Relaxed structures: Cs2AuBi

In Cs2AuBi, one Bi atom in 8 was replaced by P, Sb or Te. All runs used one cell of 32 atoms, in which the atoms and the lattice relaxed.

Cs2AuBi (Cmcm), relaxed in PBEsol:
{"group": "Cmcm", "cell": {"a": 11.697, "b": 7.945, "c": 7.299}, "sites": [["Au", "4a", 0, 0, 0], ["Bi", "4c", 0, 0.2552, 0.75], ["Cs", "8g", 0.1651, 0.3099, 0.25]]}

Cs2AuBi (Cmcm), relaxed in r2SCAN+rVV10:
{"group": "Cmcm", "cell": {"a": 11.705, "b": 8.008, "c": 7.258}, "sites": [["Au", "4a", 0, 0, 0], ["Bi", "4c", 0, 0.2559, 0.75], ["Cs", "8g", 0.1661, 0.3132, 0.25]]}

P substituting for Bi in Cs2AuBi (Cmcm), 1 in 8, relaxed in r2SCAN:
{"group": "Amm2", "cell": {"a": 11.787, "b": 14.956, "c": 15.853}, "sites": [["Au", "4d", 0, 0.1236, 0.3756], ["Au", "4d", 0, 0.125, 0.8793], ["Au", "4e", 0.5, 0.1064, 0.1078], ["Au", "4e", 0.5, 0.1295, 0.6278], ["Bi", "2a", 0, 0, 0.2477], ["Bi", "2a", 0, 0, 0.7532], ["Bi", "2b", 0.5, 0, 0.5054], ["Bi", "4d", 0, 0.2477, 0.5031], ["Bi", "4e", 0.5, 0.2313, 0.2395], ["Cs", "4c", 0.1652, 0, 0.5331], ["Cs", "4c", 0.1761, 0, 0.0316], ["Cs", "4c", 0.3341, 0, 0.2837], ["Cs", "4c", 0.3388, 0, 0.7859], ["Cs", "8f", 0.1645, 0.2496, 0.7217], ["Cs", "8f", 0.3362, 0.249, 0.9688], ["P", "2b", 0.5, 0, 0.9967]]}

P substituting for Bi in Cs2AuBi (Cmcm), 1 in 8, relaxed in PBEsol:
{"group": "Amm2", "cell": {"a": 11.592, "b": 14.671, "c": 15.626}, "sites": [["Au", "4d", 0, 0.1227, 0.3754], ["Au", "4d", 0, 0.1253, 0.8794], ["Au", "4e", 0.5, 0.1053, 0.1074], ["Au", "4e", 0.5, 0.1299, 0.6285], ["Bi", "2a", 0, 0, 0.2444], ["Bi", "2a", 0, 0, 0.7511], ["Bi", "2b", 0.5, 0, 0.5038], ["Bi", "4d", 0, 0.2469, 0.5053], ["Bi", "4e", 0.5, 0.2297, 0.2416], ["Cs", "4c", 0.1656, 0, 0.5334], ["Cs", "4c", 0.1767, 0, 0.0311], ["Cs", "4c", 0.3332, 0, 0.2844], ["Cs", "4c", 0.3385, 0, 0.7855], ["Cs", "8f", 0.1649, 0.25, 0.2219], ["Cs", "8f", 0.3358, 0.2496, 0.969], ["P", "2b", 0.5, 0, 0.9932]]}

P substituting for Bi in Cs2AuBi (Cmcm), 1 in 8, relaxed in r2SCAN+rVV10:
{"group": "Amm2", "cell": {"a": 11.597, "b": 14.415, "c": 15.875}, "sites": [["Au", "4d", 0, 0.1236, 0.3759], ["Au", "4d", 0, 0.1239, 0.8788], ["Au", "4e", 0.5, 0.1086, 0.1112], ["Au", "4e", 0.5, 0.1257, 0.6257], ["Bi", "2a", 0, 0, 0.2451], ["Bi", "2a", 0, 0, 0.7489], ["Bi", "2b", 0.5, 0, 0.497], ["Bi", "4d", 0, 0.2486, 0.5056], ["Bi", "4e", 0.5, 0.2366, 0.2429], ["Cs", "4c", 0.1677, 0, 0.5351], ["Cs", "4c", 0.1771, 0, 0.0344], ["Cs", "4c", 0.332, 0, 0.2847], ["Cs", "4c", 0.3376, 0, 0.7901], ["Cs", "8f", 0.1657, 0.2493, 0.7193], ["Cs", "8f", 0.3351, 0.2475, 0.9661], ["P", "2b", 0.5, 0, 0.9984]]}

Sb substituting for Bi in Cs2AuBi (Cmcm), 1 in 8, relaxed in r2SCAN:
{"group": "Amm2", "cell": {"a": 11.872, "b": 14.934, "c": 16.047}, "sites": [["Au", "4d", 0, 0.1247, 0.375], ["Au", "4d", 0, 0.125, 0.8757], ["Au", "4e", 0.5, 0.1213, 0.122], ["Au", "4e", 0.5, 0.126, 0.6253], ["Bi", "2a", 0, 0, 0.2493], ["Bi", "2a", 0, 0, 0.7504], ["Bi", "2b", 0.5, 0, 0.5007], ["Bi", "4d", 0, 0.2496, 0.5007], ["Bi", "4e", 0.5, 0.2463, 0.2482], ["Cs", "4c", 0.1648, 0, 0.5302], ["Cs", "4c", 0.1665, 0, 0.0298], ["Cs", "4c", 0.3349, 0, 0.2807], ["Cs", "4c", 0.3365, 0, 0.7808], ["Cs", "8f", 0.1645, 0.2499, 0.7205], ["Cs", "8f", 0.3356, 0.249, 0.97], ["Sb", "2b", 0.5, 0, 0.0008]]}

Sb substituting for Bi in Cs2AuBi (Cmcm), 1 in 8, relaxed in PBEsol:
{"group": "Amm2", "cell": {"a": 11.671, "b": 14.552, "c": 15.881}, "sites": [["Au", "4d", 0, 0.1247, 0.3751], ["Au", "4d", 0, 0.1249, 0.8757], ["Au", "4e", 0.5, 0.1207, 0.122], ["Au", "4e", 0.5, 0.126, 0.6253], ["Bi", "2a", 0, 0, 0.2469], ["Bi", "2a", 0, 0, 0.7477], ["Bi", "2b", 0.5, 0, 0.4983], ["Bi", "4d", 0, 0.2497, 0.5031], ["Bi", "4e", 0.5, 0.2459, 0.2505], ["Cs", "4c", 0.1654, 0, 0.5309], ["Cs", "4c", 0.1672, 0, 0.0306], ["Cs", "4c", 0.3342, 0, 0.2817], ["Cs", "4c", 0.336, 0, 0.7814], ["Cs", "8f", 0.165, 0.25, 0.7198], ["Cs", "8f", 0.3352, 0.2488, 0.9693], ["Sb", "2b", 0.5, 0, 0.9978]]}

Sb substituting for Bi in Cs2AuBi (Cmcm), 1 in 8, relaxed in r2SCAN+rVV10:
{"group": "Amm2", "cell": {"a": 11.68, "b": 14.472, "c": 16.01}, "sites": [["Au", "4d", 0, 0.1247, 0.375], ["Au", "4d", 0, 0.125, 0.8757], ["Au", "4e", 0.5, 0.1217, 0.1226], ["Au", "4e", 0.5, 0.1254, 0.6249], ["Bi", "2a", 0, 0, 0.2465], ["Bi", "2a", 0, 0, 0.7475], ["Bi", "2b", 0.5, 0, 0.4971], ["Bi", "4d", 0, 0.2496, 0.5034], ["Bi", "4e", 0.5, 0.2472, 0.2511], ["Cs", "4c", 0.1664, 0, 0.5325], ["Cs", "4c", 0.1679, 0, 0.0321], ["Cs", "4c", 0.3333, 0, 0.2828], ["Cs", "4c", 0.335, 0, 0.7833], ["Cs", "8f", 0.166, 0.2498, 0.7182], ["Cs", "8f", 0.3342, 0.2488, 0.9676], ["Sb", "2b", 0.5, 0, 0.9987]]}

Te substituting for Bi in Cs2AuBi (Cmcm), 1 in 8, spin-polarized, relaxed in r2SCAN:
{"group": "Amm2", "cell": {"a": 11.821, "b": 14.869, "c": 16.219}, "sites": [["Au", "4d", 0, 0.1232, 0.8784], ["Au", "4d", 0, 0.1252, 0.3768], ["Au", "4e", 0.5, 0.0921, 0.131], ["Au", "4e", 0.5, 0.1316, 0.6222], ["Bi", "2a", 0, 0, 0.2516], ["Bi", "2a", 0, 0, 0.7523], ["Bi", "2b", 0.5, 0, 0.504], ["Bi", "4d", 0, 0.2495, 0.0017], ["Bi", "4e", 0.5, 0.2351, 0.2382], ["Cs", "4c", 0.1639, 0, 0.532], ["Cs", "4c", 0.1754, 0, 0.0339], ["Cs", "4c", 0.3293, 0, 0.297], ["Cs", "4c", 0.3352, 0, 0.7672], ["Cs", "8f", 0.1634, 0.2494, 0.2219], ["Cs", "8f", 0.3378, 0.2413, 0.9697], ["Te", "2b", 0.5, 0, 0.969]]}

Te substituting for Bi in Cs2AuBi (Cmcm), 1 in 8, spin-polarized, relaxed in PBEsol:
{"group": "Amm2", "cell": {"a": 11.637, "b": 14.433, "c": 16.042}, "sites": [["Au", "4d", 0, 0.1203, 0.8773], ["Au", "4d", 0, 0.127, 0.3774], ["Au", "4e", 0.5, 0.0962, 0.1285], ["Au", "4e", 0.5, 0.1305, 0.6233], ["Bi", "2a", 0, 0, 0.2507], ["Bi", "2a", 0, 0, 0.7462], ["Bi", "2b", 0.5, 0, 0.5007], ["Bi", "4d", 0, 0.2463, 0.0041], ["Bi", "4e", 0.5, 0.2362, 0.2427], ["Cs", "4c", 0.1644, 0, 0.5317], ["Cs", "4c", 0.1741, 0, 0.0358], ["Cs", "4c", 0.3298, 0, 0.2946], ["Cs", "4c", 0.3344, 0, 0.7719], ["Cs", "8f", 0.1637, 0.2497, 0.2202], ["Cs", "8f", 0.3363, 0.2446, 0.968], ["Te", "2b", 0.5, 0, 0.9748]]}

Te substituting for Bi in Cs2AuBi (Cmcm), 1 in 8, spin-polarized, relaxed in r2SCAN+rVV10:
{"group": "Amm2", "cell": {"a": 11.633, "b": 14.422, "c": 16.146}, "sites": [["Au", "4d", 0, 0.1218, 0.8781], ["Au", "4d", 0, 0.1254, 0.3766], ["Au", "4e", 0.5, 0.0949, 0.1314], ["Au", "4e", 0.5, 0.1309, 0.6224], ["Bi", "2a", 0, 0, 0.2486], ["Bi", "2a", 0, 0, 0.7481], ["Bi", "2b", 0.5, 0, 0.5005], ["Bi", "4d", 0, 0.2487, 0.004], ["Bi", "4e", 0.5, 0.2379, 0.2433], ["Cs", "4c", 0.1654, 0, 0.5337], ["Cs", "4c", 0.1773, 0, 0.0367], ["Cs", "4c", 0.3278, 0, 0.2972], ["Cs", "4c", 0.3338, 0, 0.7703], ["Cs", "8f", 0.1647, 0.2497, 0.2194], ["Cs", "8f", 0.3364, 0.2426, 0.9668], ["Te", "2b", 0.5, 0, 0.9705]]}
